Relaxed structures: Pm-3m NbRh3(111) on C2/m In2Si2O7(110)

3 cells of NbRh3(111) on 3 of In2Si2O7(110), with [10-1] along [1-10]; the film is strained by +2.1% and −3.7% in the plane and +0.7% along its normal. The learned potential PET-MAD placed the film on the substrate, for up to three pairs of terminations. DFT then relaxed up to 6 Å on each side of the interface, with the rest of the substrate held and the rest of the film rigid, and the same atoms of each slab alone.

The interface (24 In, 18 Nb, 84 O, 54 Rh and 24 Si atoms), relaxed in r2SCAN+rVV10:
204
Lattice="-0.7343 5.3919 0 -14.1124 0 0 0 0 46.08" pbc="T T F"
O -9.827 2.636 6.614
O -5.123 2.636 6.614
O -0.419 2.636 6.614
O -11.467 0.377 6.835
O -6.763 0.377 6.835
O -2.059 0.377 6.835
In -13.142 4 7.299
In -8.437 4 7.299
In -3.733 4 7.299
Si -10.723 1.642 7.552
Si -6.019 1.642 7.552
Si -1.315 1.642 7.552
O -11.825 2.641 8.306
O -7.121 2.641 8.306
O -2.417 2.641 8.306
O -9.761 1.056 8.734
O -5.056 1.056 8.734
O -0.352 1.056 8.734
O -13.801 4.264 9.259
O -9.097 4.264 9.259
O -4.393 4.264 9.259
Si -13.943 0.081 9.915
Si -9.239 0.081 9.915
Si -4.534 0.081 9.915
In -12.347 2.989 10.371
In -7.643 2.989 10.371
In -2.938 2.989 10.371
O -11.241 4.825 10.7
O -6.537 4.825 10.7
O -1.833 4.825 10.7
O -13.046 1.05 10.875
O -8.342 1.05 10.875
O -3.638 1.05 10.875
O -10.926 2.233 11.925
O -6.222 2.233 11.925
O -1.518 2.233 11.925
O -13.514 3.912 11.931
O -8.81 3.912 11.931
O -4.106 3.912 11.931
In -11.611 0.275 12.359
In -6.907 0.275 12.359
In -2.203 0.275 12.359
Si -10.004 3.252 12.81
Si -5.3 3.252 12.81
Si -0.596 3.252 12.81
O -10.926 4.385 13.542
O -6.222 4.385 13.542
O -1.518 4.385 13.542
O -13.963 2.394 13.952
O -9.259 2.394 13.952
O -4.555 2.394 13.952
O -12.296 0.402 14.361
O -7.592 0.402 14.361
O -2.888 0.402 14.361
Si -13.218 1.535 15.094
Si -8.514 1.535 15.094
Si -3.81 1.535 15.094
In -11.611 4.512 15.544
In -6.907 4.512 15.544
In -2.203 4.512 15.544
O -9.708 0.875 15.973
O -5.004 0.875 15.973
O -0.3 0.875 15.973
O -12.296 2.554 15.979
O -7.592 2.554 15.979
O -2.888 2.554 15.979
O -12.045 0.02 17.11
O -7.341 0.02 17.11
O -2.637 0.02 17.11
O -10.192 3.732 17.104
O -5.488 3.732 17.104
O -0.784 3.732 17.104
In -10.877 1.774 17.539
In -6.173 1.774 17.539
In -1.468 1.774 17.539
Si -13.974 4.751 17.989
Si -9.27 4.751 17.989
Si -4.566 4.751 17.989
O -14.162 0.493 18.721
O -9.458 0.493 18.721
O -4.754 0.493 18.721
O -13.229 3.893 19.131
O -8.525 3.893 19.131
O -3.821 3.893 19.131
O -11.562 1.901 19.541
O -6.857 1.901 19.541
O -2.153 1.901 19.541
Si -12.484 3.034 20.273
Si -7.78 3.034 20.273
Si -3.075 3.034 20.273
In -10.143 0.619 20.723
In -5.438 0.619 20.723
In -0.734 0.619 20.723
O -13.678 2.374 21.152
O -8.974 2.374 21.152
O -4.27 2.374 21.152
O -11.562 4.053 21.158
O -6.857 4.053 21.158
O -2.153 4.053 21.158
O -9.453 5.234 22.145
O -1.919 1.569 22.268
O -14.19 5.275 22.336
O -4.75 5.269 22.252
O -11.293 1.462 22.354
O -6.559 1.477 22.393
In -10.093 3.265 22.668
In -5.447 3.315 22.747
In -0.697 3.287 22.68
Si -7.831 0.784 23.148
Si -3.138 0.934 23.136
Si -12.519 0.876 23.25
O -8.705 1.929 23.89
O -4.06 2.047 23.919
O -13.428 2.055 23.936
O -8.03 5.028 24.169
O -2.377 0.097 24.28
O -12.608 5.334 24.432
O -10.895 3.265 24.57
O -1.427 3.512 24.648
O -5.804 3.87 24.808
Si -11.607 4.485 25.372
Si -7.168 4.53 25.439
Si -2.191 4.766 25.353
In -9.562 2.1 25.869
In -14.239 2.408 25.93
In -4.62 2.353 25.981
O -10.442 5.344 26.047
O -0.381 0.311 26.088
O -7.904 3.372 26.281
O -3.237 4.163 26.427
O -6.283 0.434 26.45
O -12.514 3.728 26.523
Rh -0.357 0.841 28.277
Nb -7.349 0.855 28.311
Rh -11.982 0.001 28.396
Rh -2.87 1.711 28.385
Rh -9.889 1.789 28.445
Nb -12.31 2.712 28.371
Rh -7.773 3.509 28.409
Rh -0.771 3.546 28.419
Nb -3.243 4.446 28.396
Rh -10.221 4.551 28.38
Rh -5.674 5.329 28.406
Rh -5.309 2.638 28.492
Nb -4.341 1.414 30.535
Rh -13.896 2.288 30.525
Nb -9.313 3.252 30.5
Nb -14.247 5.033 30.5
Rh -8.935 0.538 30.609
Rh -1.873 0.509 30.591
Rh -11.438 1.4 30.609
Rh -6.862 2.291 30.6
Rh -2.259 3.207 30.609
Rh -11.792 4.092 30.56
Rh -4.726 4.15 30.615
Rh -7.227 5.008 30.555
Nb -10.469 0.197 32.842
Rh -3.412 0.202 32.83
Rh -12.954 1.091 32.807
Rh -5.889 1.09 32.821
Rh -8.368 1.994 32.824
Nb -1.311 1.987 32.844
Rh -10.843 2.892 32.811
Rh -3.785 2.893 32.824
Rh -13.317 3.791 32.794
Nb -6.263 3.78 32.847
Rh -8.729 4.693 32.818
Rh -1.67 4.686 32.814
Nb -7.415 0.765 35.04
Rh -0.359 0.765 35.04
Rh -9.89 1.663 35.04
Rh -2.834 1.663 35.04
Nb -12.364 2.562 35.04
Rh -5.308 2.562 35.04
Rh -7.783 3.461 35.04
Rh -0.726 3.461 35.04
Rh -10.257 4.359 35.04
Nb -3.201 4.359 35.04
Rh -12.731 5.258 35.04
Rh -5.675 5.258 35.04
Rh -8.937 0.423 37.267
Rh -1.883 0.426 37.262
Rh -11.418 1.327 37.27
Rh -13.886 2.22 37.267
Rh -6.832 2.223 37.262
Rh -2.255 3.124 37.27
Rh -11.781 4.02 37.262
Rh -4.723 4.017 37.267
Rh -7.204 4.921 37.27
Nb -4.361 1.316 37.376
Nb -9.31 3.113 37.376
Nb -14.259 4.911 37.376
Nb -10.46 0.107 39.395
Nb -1.296 1.905 39.395
Nb -6.245 3.702 39.395
Rh -3.414 0.092 39.483
Rh -12.951 0.956 39.49
Rh -5.87 0.985 39.485
Rh -8.363 1.889 39.483
Rh -10.819 2.783 39.485
Rh -3.788 2.753 39.49
Rh -13.312 3.686 39.483
Rh -8.737 4.55 39.49
Rh -1.655 4.58 39.485

The strained slab of Pm-3m NbRh3(111) alone (18 Nb and 54 Rh atoms), relaxed in r2SCAN+rVV10:
72
Lattice="-0.7343 5.3919 0 -14.1124 0 0 0 0 25.6" pbc="T T F"
Rh -4.971 0.006 7.237
Rh -9.92 1.803 7.237
Rh -2.881 1.776 7.243
Rh -7.831 3.572 7.243
Rh -0.757 3.601 7.236
Rh -12.779 5.369 7.243
Rh -0.391 0.888 7.254
Rh -5.341 2.685 7.254
Rh -10.289 4.483 7.254
Nb -7.46 0.88 7.35
Nb -12.409 2.677 7.351
Nb -3.246 4.473 7.351
Nb -4.393 1.455 9.331
Nb -9.342 3.252 9.331
Nb -14.291 5.05 9.331
Rh -8.978 0.548 9.464
Rh -1.925 0.54 9.473
Rh -11.454 1.444 9.458
Rh -13.927 2.346 9.464
Rh -6.873 2.337 9.473
Rh -2.291 3.241 9.458
Rh -11.822 4.135 9.473
Rh -4.763 4.143 9.464
Rh -7.24 5.038 9.458
Nb -10.507 0.206 11.724
Rh -3.453 0.212 11.68
Rh -12.98 1.105 11.678
Rh -5.918 1.109 11.679
Rh -8.402 2.01 11.68
Nb -1.343 2.003 11.724
Rh -10.867 2.907 11.679
Rh -3.816 2.902 11.678
Rh -13.351 3.807 11.68
Nb -6.292 3.8 11.724
Rh -8.765 4.7 11.678
Rh -1.704 4.704 11.679
Nb -7.448 0.781 13.907
Rh -0.392 0.781 13.907
Rh -9.923 1.679 13.907
Rh -2.866 1.679 13.907
Nb -12.397 2.578 13.907
Rh -5.341 2.578 13.907
Rh -7.815 3.477 13.907
Rh -0.759 3.477 13.907
Rh -10.29 4.375 13.907
Nb -3.234 4.375 13.907
Rh -12.764 5.274 13.907
Rh -5.708 5.274 13.907
Rh -8.97 0.439 16.133
Rh -1.916 0.442 16.128
Rh -11.451 1.343 16.136
Rh -13.919 2.236 16.133
Rh -6.865 2.239 16.128
Rh -2.288 3.14 16.136
Rh -11.814 4.036 16.128
Rh -4.755 4.033 16.133
Rh -7.237 4.937 16.136
Nb -4.394 1.332 16.242
Nb -9.343 3.13 16.242
Nb -14.292 4.927 16.242
Nb -10.492 0.124 18.261
Rh -3.447 0.108 18.349
Rh -8.396 1.905 18.349
Nb -1.329 1.921 18.261
Rh -13.345 3.702 18.349
Nb -6.278 3.718 18.261
Rh -12.984 0.972 18.356
Rh -5.903 1.002 18.351
Rh -10.851 2.799 18.351
Rh -3.821 2.769 18.356
Rh -8.77 4.566 18.356
Rh -1.688 4.596 18.351
